Relaxed structures from a DFT study of these cases:
- a Ga vacancy near the interface of amorphous SiO2 on amorphous InGaZnO4
- a Ga vacancy with added 2 H near the interface of amorphous SiO2 on amorphous InGaZnO4

They can include metastable forms and reference structures, such as a clean host or a free molecule. Learned potentials proposed many of the starting structures, and made any amorphous part.

A periodic cell (Ga19H2In20O150Si35Zn20, charge -1), relaxed in r2SCAN:
246
Lattice="11 0 0 0 11 0 0 0 26.3236" pbc="T T T"
Si 9.344 10.106 0.061
O 7.677 10.053 0.224
O 9.852 0.578 0.299
O 6.817 2.022 0.449
O 1.531 7.638 0.544
Zn 8.951 2.171 0.641
O 4.667 3.823 0.617
Zn 0.498 5.895 0.566
Ga 6.349 0.281 0.7
O 2.116 2.623 0.756
In 5.424 5.9 0.948
O 9.607 6.062 1.06
O 6.803 7.452 1.08
O 9.979 9.043 1.13
O 3.048 10.658 1.084
Zn 3.001 4.044 1.983
Ga 0.693 8.769 2.039
In 8.694 7.571 2.077
In 2.017 1.138 2.244
O 9.159 3.234 2.213
O 1.122 4.933 2.214
O 5.874 10.973 2.427
Zn 4.192 9.679 2.57
O 4.321 5.551 2.707
O 0.709 10.569 2.801
Ga 10.754 3.806 2.877
O 2.333 8.547 3.008
O 6.062 3.027 3.205
O 10.659 7.653 3.248
O 3.255 2.668 3.382
O 0.625 2.289 3.486
Zn 7.914 2.709 3.568
O 3.349 0.044 3.707
Zn 3.557 7.155 3.692
O 8.07 8.727 3.704
Ga 5.595 4.68 3.831
Zn 7.29 10.459 3.757
O 7.073 5.806 3.909
O 4.997 8.45 3.946
In 5.002 1.385 3.972
Zn 0.664 6.171 4.023
O 8.55 0.936 4.193
Ga 1.884 9.958 4.299
O 10.264 4.773 4.429
In 10.636 0.831 4.63
Zn 6.639 7.596 4.658
O 2.356 6.324 4.965
Ga 2.505 2.373 5.082
In 9.734 8.537 5.1
O 6.16 0.094 5.265
O 0.197 9.914 5.287
O 4.853 4.834 5.515
In 8.373 5.185 5.541
O 1.664 0.85 5.595
O 7.336 3.349 5.626
Zn 4.855 9.522 5.743
O 2.765 9.151 5.761
O 4.229 2.083 5.87
O 1.799 3.778 6.045
O 8.367 7.233 6.021
Zn 10.875 3.861 6.179
O 0.133 7.255 6.22
In 7.876 1.219 6.315
O 10.019 2.073 6.252
Ga 3.135 5.058 6.256
Ga 1.915 7.674 6.492
O 5.984 8.089 6.597
O 8.615 9.96 6.608
Ga 5.741 3.724 6.82
O 9.634 4.953 7.206
In 2.065 10.611 7.284
O 3.135 6.546 7.392
Ga 7.623 8.548 7.403
Ga 4.595 1.195 7.508
O 4.323 10.38 7.505
O 6.217 2.05 7.623
Zn 5.147 6.735 7.748
Ga 10.187 6.655 7.723
O 3.915 4.028 7.785
O 6.48 5.213 7.804
Zn 10.557 1.822 8.119
O 1.647 8.684 8.217
Zn 9.661 10.28 8.271
O 8.639 1.1 8.371
O 2.923 1.369 8.408
O 0.428 0.114 8.456
O 9.094 7.943 8.529
Ga 2.544 3.176 8.618
O 0.699 3.263 8.795
O 0.514 6.112 8.894
O 6.993 9.391 9.081
Ga 7.307 4.937 9.439
In 2.338 7.066 9.424
O 4.559 7.701 9.352
Ga 7.219 1.283 9.521
In 4.919 9.733 9.491
Ga 10.787 4.593 9.746
O 5.406 0.805 9.793
Zn 0.906 9.589 9.941
O 6.928 3.176 10.028
O 9.034 5.026 9.989
O 10.011 10.089 10.349
O 3.219 2.993 10.44
In 8.386 8.71 10.515
O 3.019 9.985 10.523
Zn 5.116 2.743 10.552
O 3.418 5.772 10.611
O 6.567 6.047 10.73
In 2.775 0.969 10.753
H 9.036 6.21 10.998
Ga 4.923 6.736 10.982
O 8.078 0.85 11.167
O 1.365 8.066 11.17
O 9.988 2.647 11.341
O 0.699 4.915 11.321
Ga 10.129 0.728 11.422
O 9.233 7.042 11.546
Zn 2.635 4.408 11.65
O 0.993 0.957 11.762
In 8.015 2.916 11.954
O 4.705 8.25 12.049
H 7.02 5.254 12.151
O 5.748 2.364 12.336
In 0.261 6.73 12.395
O 7.469 9.077 12.396
Zn 0.079 3.683 12.738
In 2.727 8.771 12.709
O 3.523 0.965 12.829
O 7.359 4.667 12.879
Zn 7.813 0.029 12.988
O 9.816 10.768 13.092
O 4.38 5.324 13.207
Si 5.038 1.297 13.393
Zn 8.449 7.618 13.38
Ga 5.765 8.965 13.406
O 5.89 10.891 13.397
O 2.116 4.129 13.513
O 2.148 6.809 13.499
O 10.265 5.309 13.63
O 10.315 8.189 13.648
O 1.267 10.002 13.792
In 1.631 1.182 13.854
O 8.204 1.899 13.884
Si 2.952 5.464 14.001
Si 10.666 9.714 14.01
O 10.848 2.331 14.099
In 5.733 4.001 14.131
O 6.714 7.667 14.426
O 4.063 9.103 14.452
O 5.048 2.163 14.737
Si 9.421 2.323 14.881
Si 9.758 5.248 15.155
O 9.072 3.816 15.423
O 8.656 6.432 15.404
O 6.266 5.219 15.63
O 3.253 5.571 15.592
Si 7.026 6.598 15.643
O 10.199 9.937 15.556
O 2.156 1.693 15.727
Si 4.052 9.541 16.029
O 0.018 5.441 16.146
O 9.605 1.408 16.195
O 5.309 10.538 16.193
O 2.707 10.273 16.534
O 7.809 10.605 16.541
Si 9.399 10.865 16.605
Si 2.444 0.82 17.02
O 4.335 3.638 17.022
O 4.301 8.302 17.018
Si 3.534 5.029 17.084
O 6.721 7.275 17.084
Si 6.421 0.107 17.199
O 6.25 1.714 17.365
Si 0.529 5.355 17.661
O 2.063 4.835 17.763
O 3.722 1.293 17.92
Si 4.881 2.415 17.908
Si 5.304 7.371 17.87
O 4.458 5.999 18.008
O 1.21 0.881 18.064
O 9.933 10.616 18.108
O 0.46 6.869 18.256
O 10.553 4.4 18.534
O 6.303 10.485 18.687
Si 10.921 0.586 18.957
O 10.085 1.927 19.307
O 5.721 7.997 19.318
O 5.213 2.96 19.408
O 2.51 7.997 19.542
Si 1.057 7.283 19.685
Si 10.322 3.434 19.808
Si 5.787 9.539 19.868
O 4.251 9.851 20.289
O 0.367 10.908 20.347
O 3.074 3.965 20.54
O 0.082 8.308 20.468
O 1.246 5.949 20.563
Si 4.656 3.742 20.692
O 9.06 3.943 20.706
O 0.619 3.437 20.771
Si 3.268 8.687 20.806
O 5.287 5.229 20.861
Si 1.715 4.537 21.163
O 6.663 9.79 21.191
Si 0.586 9.626 21.284
O 4.019 7.524 21.654
O 2.136 9.405 21.704
O 4.944 2.906 22.044
Si 5.028 6.321 22.028
Si 8.786 3.919 22.302
O 6.482 6.91 22.341
O 7.511 2.989 22.626
O 10.812 9.81 22.667
Si 6.757 10.324 22.734
O 1.879 4.801 22.75
O 8.896 8.031 22.764
O 8.53 5.406 22.93
O 6.048 0.766 22.953
O 10.132 3.43 23.046
O 8.342 10.609 22.991
Si 6.076 2.371 23.061
Si 7.851 6.871 23.159
O 4.381 5.548 23.325
Si 9.414 9.463 23.351
O 6.217 9.207 23.736
Si 2.91 5.175 23.933
O 5.717 2.852 24.572
Si 10.581 3.534 24.603
O 2.442 6.516 24.742
O 0.76 2.451 24.825
O 7.615 6.929 24.77
O 2.954 3.842 24.866
O 9.637 9.407 24.944
O 3.009 1.056 25.143
O 10.931 5.043 25.146
O 2.856 9.272 25.177
O 9.18 3.276 25.409
Si 2.25 2.487 25.468
In 6.318 8.523 25.643
In 8.72 5.364 25.706
Si 2.77 7.74 25.781
O 5.107 10.484 25.904
Si 3.467 10.645 25.852
Si 5.964 3.283 26.119
O 6.853 4.651 26.252
O 4.315 7.455 26.308

A periodic cell (Ga19H2In20O150Si35Zn20, charge -1), relaxed in r2SCAN:
246
Lattice="11 0 0 0 11 0 0 0 26.3236" pbc="T T T"
O 6.907 4.628 0.019
Si 9.359 10.048 0.056
O 9.93 0.512 0.161
O 7.699 10.047 0.248
O 6.88 2.007 0.514
Zn 9.047 2.103 0.489
Zn 0.523 5.915 0.542
O 4.7 3.793 0.63
O 1.558 7.646 0.553
Ga 6.369 0.264 0.705
O 2.092 2.602 0.721
In 5.46 5.894 0.99
O 9.635 6.073 1.042
O 6.828 7.452 1.075
O 3.067 10.631 1.062
O 9.998 9.043 1.167
Zn 3.027 4.036 1.927
O 9.284 3.193 2.046
In 8.707 7.56 2.084
Ga 0.7 8.777 2.072
In 2.028 1.113 2.203
O 1.165 4.934 2.181
O 5.883 10.985 2.429
Zn 4.181 9.675 2.552
O 4.32 5.545 2.718
Ga 10.819 3.785 2.823
O 0.712 10.589 2.798
O 2.324 8.565 3.038
Zn 7.94 2.64 3.243
O 6.113 3.06 3.234
O 3.264 2.638 3.278
O 10.657 7.636 3.256
O 0.669 2.29 3.517
O 3.367 0.036 3.7
Zn 3.554 7.163 3.693
O 8.076 8.774 3.662
O 7.074 5.828 3.778
Zn 7.31 10.497 3.782
In 5.002 1.408 3.914
Ga 5.598 4.698 3.869
O 4.994 8.469 3.916
Zn 0.686 6.16 3.99
O 8.553 1.021 4.151
O 10.264 4.756 4.345
Ga 1.887 9.999 4.343
In 10.628 0.825 4.644
Zn 6.634 7.616 4.602
Ga 2.436 2.368 4.971
O 2.345 6.354 4.968
In 9.711 8.53 5.1
O 6.188 0.191 5.258
O 0.171 9.902 5.259
In 8.4 5.211 5.38
O 4.864 4.943 5.543
O 1.674 0.816 5.576
O 4.191 2.184 5.722
Zn 4.847 9.568 5.695
O 7.276 3.495 5.776
O 2.75 9.159 5.799
O 1.77 3.808 5.902
O 8.271 7.229 5.897
Zn 10.878 3.859 6.128
O 10.006 2.099 6.239
Ga 3.108 5.049 6.242
O 0.097 7.235 6.234
In 7.827 1.39 6.284
Ga 1.881 7.678 6.49
O 5.919 8.111 6.546
O 8.602 9.925 6.569
Ga 5.733 3.871 6.919
O 9.641 5.007 7.083
Ga 4.506 1.337 7.327
Ga 7.569 8.53 7.342
O 3.045 6.518 7.424
O 4.347 10.507 7.393
In 2.083 10.61 7.366
O 6.127 2.135 7.679
O 3.847 4.02 7.743
Zn 5.018 6.857 7.735
Ga 10.226 6.67 7.778
O 6.291 5.34 7.983
Zn 10.597 1.838 8.107
O 1.55 8.612 8.203
Zn 9.59 10.297 8.207
O 8.614 1.18 8.331
O 2.904 1.441 8.293
O 0.354 0.094 8.395
H 9.076 4.857 8.372
O 8.944 7.806 8.486
Ga 2.531 3.188 8.684
O 0.682 3.321 8.795
O 6.95 9.419 8.968
O 0.374 6.095 9.098
O 4.47 7.889 9.322
O 8.925 4.996 9.396
In 4.9 9.913 9.372
Ga 7.248 1.421 9.513
In 2.269 7.014 9.473
Ga 7.079 5.038 9.603
Zn 0.915 9.531 9.898
O 5.564 0.804 9.973
Ga 10.791 4.464 10.018
O 2.89 10.194 10.094
O 6.851 3.273 10.16
O 9.93 9.862 10.213
In 8.212 8.595 10.435
O 3.193 2.949 10.492
O 3.609 5.752 10.471
Zn 5.073 2.611 10.681
H 9.204 6.294 10.793
O 6.639 6.445 10.764
In 2.55 0.979 10.897
Ga 4.865 6.986 10.915
O 8.278 0.995 11.165
O 1.476 8.087 11.232
Ga 10.067 0.376 11.329
O 9.873 3.444 11.309
O 0.624 1.239 11.376
O 0.96 4.994 11.411
O 9.231 6.962 11.506
Zn 2.857 4.48 11.682
In 8.024 2.971 12.078
O 4.455 8.26 12.175
O 7.27 9.087 12.223
O 5.815 2.294 12.444
In 0.251 6.749 12.417
Zn 7.56 6.493 12.66
Zn 0.101 3.754 12.812
O 3.462 1.075 12.862
Zn 7.777 10.945 12.941
O 7.317 4.645 13.008
O 9.783 10.533 12.999
In 2.502 8.618 13.144
O 4.233 4.938 13.192
Si 5.007 1.26 13.443
Ga 5.716 8.925 13.368
O 5.836 10.847 13.471
O 2.162 6.516 13.552
O 2.023 3.83 13.728
O 10.243 5.396 13.675
O 0.283 8.369 13.718
O 1.371 10.59 13.836
O 8.238 1.8 13.921
Si 10.892 9.899 14.024
O 10.836 2.264 14.053
Si 2.897 5.188 14.111
In 5.785 3.913 14.224
O 6.616 7.429 14.194
In 1.873 1.659 14.252
O 4.019 9.057 14.601
O 4.906 2.112 14.801
Si 9.448 2.301 14.897
Si 9.732 5.284 15.199
O 9.104 3.805 15.4
O 8.617 6.41 15.538
O 10.252 9.985 15.516
O 3.328 5.4 15.643
Si 6.988 6.584 15.579
O 6.234 5.195 15.704
Si 4.041 9.599 16.142
O 9.667 1.433 16.24
O 2.037 1.96 16.23
O 0.031 5.437 16.164
O 5.367 10.502 16.265
O 2.733 10.456 16.533
O 7.877 10.611 16.544
Si 9.466 10.877 16.603
O 6.568 7.444 16.893
Si 6.501 0.085 17.238
O 4.396 3.596 17.208
Si 3.578 4.971 17.175
O 4.158 8.408 17.213
Si 2.483 0.881 17.308
O 6.321 1.692 17.413
Si 0.549 5.347 17.677
O 2.085 4.834 17.813
Si 5.267 7.428 17.86
O 4.482 6.026 18.014
O 3.839 1.245 18.134
Si 4.989 2.375 18.056
O 10.015 10.588 18.093
O 0.483 6.854 18.293
O 1.361 0.708 18.454
O 10.564 4.383 18.527
O 6.423 10.466 18.727
Si 10.903 0.517 19.081
O 10.097 1.902 19.293
O 5.806 7.975 19.305
O 5.377 2.916 19.541
O 2.539 8.018 19.552
Si 1.122 7.245 19.712
Si 10.336 3.41 19.79
Si 5.87 9.508 19.882
O 4.331 9.841 20.279
O 1.394 5.891 20.534
O 0.084 10.833 20.525
O 3.11 3.8 20.56
O 0.147 8.215 20.561
O 0.635 3.412 20.75
O 9.067 3.921 20.676
Si 4.7 3.699 20.768
Si 3.298 8.729 20.8
O 5.218 5.231 20.88
Si 1.771 4.463 21.153
O 6.732 9.753 21.214
Si 0.577 9.562 21.369
O 4.012 7.561 21.679
O 2.171 9.509 21.654
Si 5.005 6.339 22.039
O 4.99 2.918 22.149
Si 8.811 3.895 22.271
O 6.473 6.906 22.315
O 7.578 2.922 22.62
O 1.924 4.755 22.741
O 8.895 7.964 22.749
Si 6.834 10.294 22.75
O 10.905 9.628 22.818
O 8.5 5.363 22.899
O 6.122 0.735 22.974
O 10.19 3.461 22.987
O 8.428 10.552 23.009
Si 6.15 2.338 23.106
Si 7.832 6.825 23.145
O 4.392 5.573 23.353
Si 9.441 9.355 23.392
O 6.278 9.184 23.75
Si 2.927 5.158 23.941
Si 10.614 3.547 24.547
O 5.823 2.817 24.624
O 0.782 2.451 24.77
O 2.439 6.489 24.76
O 7.587 6.863 24.755
O 2.991 3.821 24.868
O 9.575 9.234 24.989
O 3.023 1.033 25.124
O 10.95 5.041 25.131
O 2.897 9.245 25.159
O 9.19 3.272 25.314
Si 2.26 2.466 25.439
In 6.343 8.5 25.646
In 8.742 5.348 25.705
Si 2.794 7.722 25.786
Si 3.493 10.624 25.83
O 5.134 10.482 25.891
Si 6.021 3.265 26.172
O 4.337 7.427 26.311

A periodic cell (Ga19H2In20O150Si35Zn20, charge -1), relaxed in r2SCAN:
246
Lattice="11 0 0 0 11 0 0 0 26.3236" pbc="T T T"
Si 9.375 10.049 0.057
O 9.93 0.515 0.209
O 7.71 10.037 0.228
O 6.875 1.999 0.49
Zn 9.039 2.106 0.527
O 4.702 3.788 0.627
Zn 0.527 5.892 0.563
O 1.562 7.629 0.558
Ga 6.38 0.255 0.704
O 2.112 2.584 0.732
In 5.463 5.881 0.986
O 9.635 6.058 1.045
O 6.827 7.443 1.087
O 3.071 10.619 1.07
O 10.003 9.025 1.159
Zn 3.03 4.026 1.947
O 9.28 3.185 2.086
In 8.711 7.544 2.091
Ga 0.707 8.757 2.077
In 2.04 1.101 2.219
O 1.17 4.91 2.186
O 5.895 10.963 2.427
Zn 4.197 9.655 2.563
O 4.342 5.53 2.724
Ga 10.825 3.774 2.847
O 0.718 10.572 2.814
O 2.336 8.549 3.038
O 6.116 3.041 3.22
O 3.273 2.632 3.306
Zn 7.948 2.631 3.304
O 10.663 7.623 3.258
O 0.684 2.275 3.532
O 3.379 0.021 3.702
Zn 3.56 7.143 3.697
O 8.079 8.73 3.69
O 7.102 5.799 3.839
Zn 7.309 10.457 3.781
In 5.012 1.394 3.925
Ga 5.619 4.678 3.873
O 5.007 8.441 3.933
O 8.559 0.974 4.138
Zn 0.656 6.153 4.054
Ga 1.901 9.977 4.348
O 10.267 4.735 4.37
In 10.636 0.792 4.63
Zn 6.645 7.582 4.642
Ga 2.444 2.353 4.995
O 2.356 6.317 4.963
In 9.723 8.496 5.116
O 6.18 0.157 5.258
O 0.183 9.873 5.28
O 4.883 4.914 5.547
In 8.399 5.165 5.464
O 1.692 0.788 5.578
Zn 4.853 9.537 5.706
O 4.205 2.154 5.751
O 7.266 3.417 5.756
O 2.762 9.129 5.798
O 1.79 3.77 5.981
O 8.294 7.209 5.971
O 10.011 2.068 6.214
Zn 10.882 3.856 6.162
Ga 3.13 5.044 6.243
O 0.095 7.169 6.221
In 7.854 1.311 6.278
Ga 1.867 7.652 6.492
O 8.591 9.962 6.536
O 5.944 8.108 6.578
Ga 5.75 3.828 6.918
O 9.612 4.915 7.145
Ga 4.53 1.289 7.344
O 3.077 6.522 7.412
Ga 7.601 8.556 7.355
O 4.364 10.463 7.429
In 2.105 10.585 7.357
O 6.145 2.088 7.708
O 3.885 4.024 7.754
Ga 10.162 6.574 7.777
Zn 5.049 6.832 7.753
O 6.346 5.312 7.966
Zn 10.567 1.824 8.081
O 1.551 8.614 8.189
Zn 9.687 10.228 8.162
O 8.634 1.122 8.33
O 2.922 1.427 8.314
O 0.397 0.11 8.398
O 9.121 7.99 8.445
Ga 2.52 3.197 8.621
O 0.676 3.26 8.818
O 0.439 6.028 8.989
O 6.989 9.389 9.013
In 2.253 7.014 9.445
O 4.491 7.822 9.362
In 4.928 9.848 9.414
Ga 7.239 1.362 9.469
Ga 7.147 5.055 9.584
O 8.963 5.374 9.738
Ga 10.711 4.47 9.923
Zn 0.939 9.527 9.907
O 5.556 0.786 9.999
O 6.912 3.262 10.111
O 2.905 10.157 10.095
O 10.039 9.998 10.286
O 3.207 2.975 10.439
O 3.476 5.734 10.524
H 9.058 6.092 10.498
In 8.373 8.692 10.452
Zn 5.089 2.657 10.611
In 2.596 0.995 10.767
O 6.51 6.251 10.88
Ga 4.795 6.894 10.977
O 8.256 0.916 11.165
O 9.849 3.212 11.165
O 1.439 8.082 11.22
Ga 10.136 0.527 11.388
O 0.774 4.998 11.383
O 9.182 7.076 11.526
Zn 2.668 4.43 11.636
O 0.785 1.259 11.658
In 7.98 2.894 11.997
O 4.409 8.245 12.174
O 7.216 9.018 12.206
In 0.113 6.795 12.349
O 5.804 2.39 12.421
Zn 7.558 6.775 12.575
Zn 0.003 3.757 12.724
O 3.504 1.063 12.765
Zn 7.78 10.868 12.891
O 9.777 10.608 13.037
O 7.425 4.682 13.084
In 2.451 8.604 13.114
O 4.296 5.065 13.197
Si 5.02 1.276 13.381
Ga 5.647 8.94 13.367
O 5.856 10.869 13.408
O 2.1 6.525 13.507
O 2.085 3.852 13.552
O 10.207 5.386 13.676
O 0.167 8.332 13.741
H 8.079 4.601 13.798
O 1.362 10.496 13.833
O 8.197 1.885 13.9
In 1.788 1.609 13.993
Si 2.898 5.23 14.035
Si 10.854 9.871 14.038
O 10.791 2.363 14.054
O 6.595 7.459 14.214
In 5.666 3.921 14.266
O 3.999 9.076 14.578
O 4.928 2.077 14.769
Si 9.402 2.357 14.888
Si 9.766 5.337 15.223
O 9.045 3.877 15.38
O 8.645 6.466 15.544
O 10.242 10.016 15.538
O 3.273 5.387 15.599
Si 7.007 6.615 15.578
O 6.322 5.185 15.667
O 2.098 1.933 15.968
Si 4.009 9.606 16.124
O 9.609 1.475 16.221
O 0.06 5.427 16.176
O 5.336 10.51 16.247
O 2.691 10.433 16.531
O 7.847 10.623 16.527
Si 9.431 10.914 16.597
O 6.564 7.435 16.904
Si 2.444 0.932 17.148
O 4.422 3.621 17.115
Si 3.56 4.973 17.129
Si 6.469 0.088 17.222
O 4.145 8.405 17.183
O 6.293 1.694 17.396
Si 0.564 5.336 17.696
O 2.091 4.798 17.81
Si 5.246 7.431 17.848
O 3.767 1.3 18.035
Si 4.952 2.392 18.001
O 4.462 6.025 17.971
O 9.965 10.639 18.096
O 1.256 0.896 18.243
O 0.51 6.85 18.287
O 10.562 4.387 18.54
O 6.386 10.467 18.711
Si 10.901 0.584 19.023
O 10.049 1.923 19.34
O 5.775 7.977 19.295
O 5.315 2.932 19.49
O 2.554 7.994 19.571
Si 1.119 7.255 19.716
Si 10.321 3.431 19.819
Si 5.851 9.51 19.876
O 4.316 9.841 20.291
O 0.25 10.874 20.423
O 0.138 8.258 20.519
O 3.096 3.847 20.56
O 1.341 5.906 20.559
Si 4.686 3.709 20.746
O 9.067 3.971 20.707
O 0.63 3.417 20.764
Si 3.307 8.708 20.822
O 5.239 5.229 20.872
Si 1.754 4.481 21.17
O 6.723 9.747 21.204
Si 0.6 9.597 21.325
O 4.04 7.549 21.692
O 2.175 9.466 21.686
Si 5.027 6.322 22.047
O 4.985 2.906 22.111
Si 8.81 3.903 22.303
O 6.499 6.881 22.328
O 7.563 2.937 22.622
O 10.868 9.717 22.738
Si 6.809 10.288 22.745
O 1.917 4.761 22.755
O 8.911 7.978 22.757
O 6.1 0.733 22.956
O 10.185 3.437 23.007
O 8.526 5.367 22.962
O 8.396 10.56 23.013
Si 6.133 2.337 23.091
Si 7.853 6.838 23.168
O 4.401 5.548 23.349
Si 9.443 9.389 23.375
O 6.255 9.174 23.742
Si 2.934 5.147 23.949
O 5.796 2.812 24.606
Si 10.619 3.527 24.567
O 0.788 2.433 24.785
O 2.454 6.481 24.764
O 7.61 6.894 24.776
O 2.993 3.807 24.869
O 9.631 9.283 24.968
O 3.031 1.02 25.128
O 10.96 5.023 25.14
O 2.897 9.235 25.166
O 9.197 3.258 25.337
Si 2.269 2.452 25.45
In 8.749 5.34 25.703
In 6.338 8.498 25.653
Si 2.798 7.712 25.794
Si 3.496 10.613 25.84
O 5.138 10.469 25.898
Si 6.015 3.257 26.154
O 6.899 4.624 26.303
O 4.342 7.421 26.317

A periodic cell (Ga19H2In20O150Si35Zn20, charge -1), relaxed in r2SCAN:
246
Lattice="11 0 0 0 11 0 0 0 26.3236" pbc="T T T"
O 6.915 4.609 0.031
O 4.347 7.406 0.002
Si 9.362 10.013 0.049
O 9.944 0.474 0.115
O 7.702 10.027 0.239
Zn 9.054 2.059 0.437
O 6.881 1.981 0.504
Zn 0.535 5.896 0.535
O 1.56 7.631 0.547
O 4.705 3.777 0.632
Ga 6.368 0.237 0.711
O 2.116 2.564 0.716
In 5.476 5.876 1.03
O 9.648 6.056 1.037
O 6.845 7.43 1.07
O 3.077 10.608 1.056
O 9.999 9.02 1.167
Zn 3.032 4.011 1.931
O 9.289 3.152 1.985
O 1.177 4.893 2.142
In 8.72 7.533 2.096
Ga 0.701 8.743 2.069
In 2.045 1.085 2.208
O 5.881 10.948 2.43
Zn 4.187 9.634 2.554
O 4.314 5.508 2.735
Ga 10.822 3.747 2.767
O 0.716 10.56 2.788
O 2.332 8.533 3.021
Zn 7.93 2.596 3.161
O 6.104 3.013 3.225
O 3.27 2.616 3.295
O 10.663 7.608 3.255
O 0.665 2.258 3.489
O 3.369 0 3.698
Zn 3.539 7.128 3.72
O 8.086 8.737 3.668
O 7.061 5.769 3.757
Zn 7.305 10.449 3.787
In 5.004 1.368 3.937
Ga 5.588 4.643 3.886
O 4.989 8.425 3.92
Zn 0.651 6.118 4
O 8.539 0.991 4.097
O 10.248 4.711 4.269
Ga 1.885 9.952 4.327
In 10.615 0.768 4.585
Zn 6.63 7.573 4.593
Ga 2.439 2.342 4.978
O 2.308 6.308 4.967
In 9.71 8.459 5.146
O 0.166 9.858 5.246
O 6.185 0.151 5.268
In 8.382 5.149 5.365
O 1.662 0.788 5.546
O 4.858 4.909 5.559
O 4.18 2.134 5.75
Zn 4.814 9.533 5.719
O 7.219 3.435 5.777
O 2.735 9.111 5.782
O 8.21 7.179 5.872
O 1.775 3.755 5.952
Zn 10.87 3.811 6.044
In 7.839 1.359 6.244
O 10.004 2.026 6.193
Ga 3.099 5.038 6.248
O 0.035 7.18 6.3
Ga 1.814 7.645 6.505
O 8.577 9.911 6.541
O 5.889 8.098 6.557
Ga 5.741 3.862 6.957
O 9.619 4.863 6.992
Ga 7.536 8.528 7.329
In 2.053 10.605 7.309
Ga 4.476 1.318 7.368
O 3.073 6.527 7.397
O 4.314 10.488 7.437
O 6.101 2.109 7.738
O 3.839 4.008 7.761
Ga 10.064 6.441 7.839
Zn 5.038 6.829 7.752
O 6.311 5.313 8.029
Zn 10.565 1.844 8.077
O 1.62 8.65 8.188
Zn 9.583 10.257 8.17
O 8.6 1.153 8.311
O 2.859 1.43 8.334
O 0.339 0.085 8.379
O 8.919 7.793 8.414
Ga 2.477 3.204 8.654
O 0.642 3.274 8.89
O 0.511 6.064 8.946
O 6.936 9.393 8.992
Ga 7.18 1.407 9.419
In 2.311 7.032 9.434
O 4.483 7.854 9.357
In 4.887 9.895 9.429
O 9.078 5.248 9.53
Ga 7.304 5.066 9.562
Zn 0.92 9.511 9.836
Ga 10.747 4.608 9.931
O 5.529 0.825 10.023
O 9.923 9.752 10.147
O 6.916 3.282 10.168
O 2.89 10.184 10.237
In 8.218 8.413 10.386
O 3.153 2.976 10.486
O 3.557 5.73 10.498
Zn 5.054 2.675 10.629
In 2.434 1.026 10.816
O 6.629 6.337 10.834
Ga 4.876 6.902 10.929
O 8.24 0.915 11.13
O 0.437 1.267 11.232
H 10.52 2.49 11.241
O 1.452 8.089 11.182
Ga 9.992 0.188 11.273
O 9.914 3.301 11.335
O 0.807 5.053 11.43
Zn 2.708 4.499 11.648
O 9.176 7.198 11.739
In 7.951 2.836 12.024
O 7.114 9.086 12.135
O 4.42 8.184 12.179
In 0.094 6.903 12.337
O 5.771 2.41 12.47
Zn 7.614 6.659 12.643
O 3.412 1.149 12.778
Zn 7.71 10.838 12.833
Zn 0.124 3.968 12.941
O 9.732 10.503 12.998
O 7.45 4.62 13.132
In 2.499 8.603 13.05
O 4.302 5.051 13.204
Ga 5.654 8.933 13.336
Si 4.94 1.29 13.381
O 5.787 10.899 13.414
O 2.128 6.535 13.504
O 2.096 3.886 13.659
O 10.234 5.52 13.744
O 0.401 8.47 13.734
O 1.315 10.768 13.794
O 8.245 1.869 13.912
H 8.069 4.504 13.878
Si 10.909 9.979 14.02
O 10.855 2.4 14.052
Si 2.931 5.275 14.069
O 6.602 7.442 14.204
In 1.911 1.741 14.269
In 5.646 3.902 14.295
O 3.994 9.111 14.558
O 4.774 2.09 14.776
Si 9.456 2.373 14.877
O 9.072 3.902 15.346
Si 9.762 5.388 15.272
O 10.26 10.053 15.509
O 3.323 5.426 15.627
O 8.626 6.486 15.619
Si 6.987 6.623 15.588
O 6.328 5.177 15.675
Si 4.027 9.647 16.101
O 9.664 1.507 16.221
O 0.061 5.457 16.214
O 5.38 10.51 16.246
O 2 2.042 16.255
O 2.741 10.542 16.48
O 7.884 10.663 16.538
Si 9.47 10.944 16.588
O 6.518 7.463 16.889
Si 6.499 0.114 17.223
O 4.436 3.641 17.157
Si 3.575 4.995 17.16
O 4.11 8.449 17.174
Si 2.478 0.94 17.299
O 6.317 1.725 17.373
Si 0.579 5.359 17.728
O 2.103 4.811 17.821
Si 5.214 7.48 17.849
Si 5.001 2.419 18.035
O 4.451 6.066 17.998
O 3.839 1.305 18.117
O 10.019 10.636 18.073
O 0.539 6.87 18.322
O 1.378 0.716 18.457
O 10.569 4.408 18.553
O 6.409 10.514 18.72
Si 10.917 0.529 19.081
O 10.117 1.917 19.296
O 5.761 8.031 19.285
O 5.396 2.968 19.51
O 2.578 8.053 19.584
Si 1.177 7.256 19.745
Si 10.342 3.42 19.808
Si 5.864 9.555 19.882
O 4.337 9.9 20.313
O 1.472 5.886 20.528
O 0.085 10.819 20.513
O 3.115 3.745 20.567
O 0.185 8.202 20.598
O 9.066 3.917 20.683
O 0.642 3.426 20.758
Si 4.71 3.711 20.762
Si 3.32 8.773 20.84
O 5.163 5.264 20.863
Si 1.8 4.451 21.164
O 6.749 9.765 21.204
Si 0.586 9.57 21.387
O 4.037 7.608 21.718
O 2.179 9.545 21.681
Si 5.005 6.355 22.048
O 5.039 2.929 22.129
Si 8.827 3.881 22.284
O 6.492 6.881 22.294
O 7.608 2.893 22.631
O 1.946 4.747 22.746
O 8.901 7.95 22.735
O 10.899 9.639 22.826
Si 6.835 10.284 22.754
O 8.514 5.349 22.902
O 6.121 0.726 22.975
O 10.217 3.451 22.976
O 8.427 10.538 23.023
Si 6.17 2.329 23.109
Si 7.841 6.81 23.142
O 4.405 5.573 23.356
Si 9.438 9.337 23.396
O 6.276 9.161 23.737
Si 2.947 5.14 23.954
Si 10.629 3.537 24.541
O 5.834 2.817 24.619
O 7.588 6.845 24.747
O 0.794 2.44 24.769
O 2.454 6.465 24.773
O 3.012 3.792 24.86
O 9.569 9.183 24.988
O 3.031 1.006 25.108
O 10.959 5.029 25.121
O 2.91 9.219 25.153
O 9.195 3.26 25.287
Si 2.275 2.439 25.436
In 6.344 8.477 25.646
In 8.745 5.33 25.712
Si 2.807 7.702 25.796
Si 3.501 10.601 25.826
O 5.143 10.46 25.882
Si 6.026 3.25 26.176
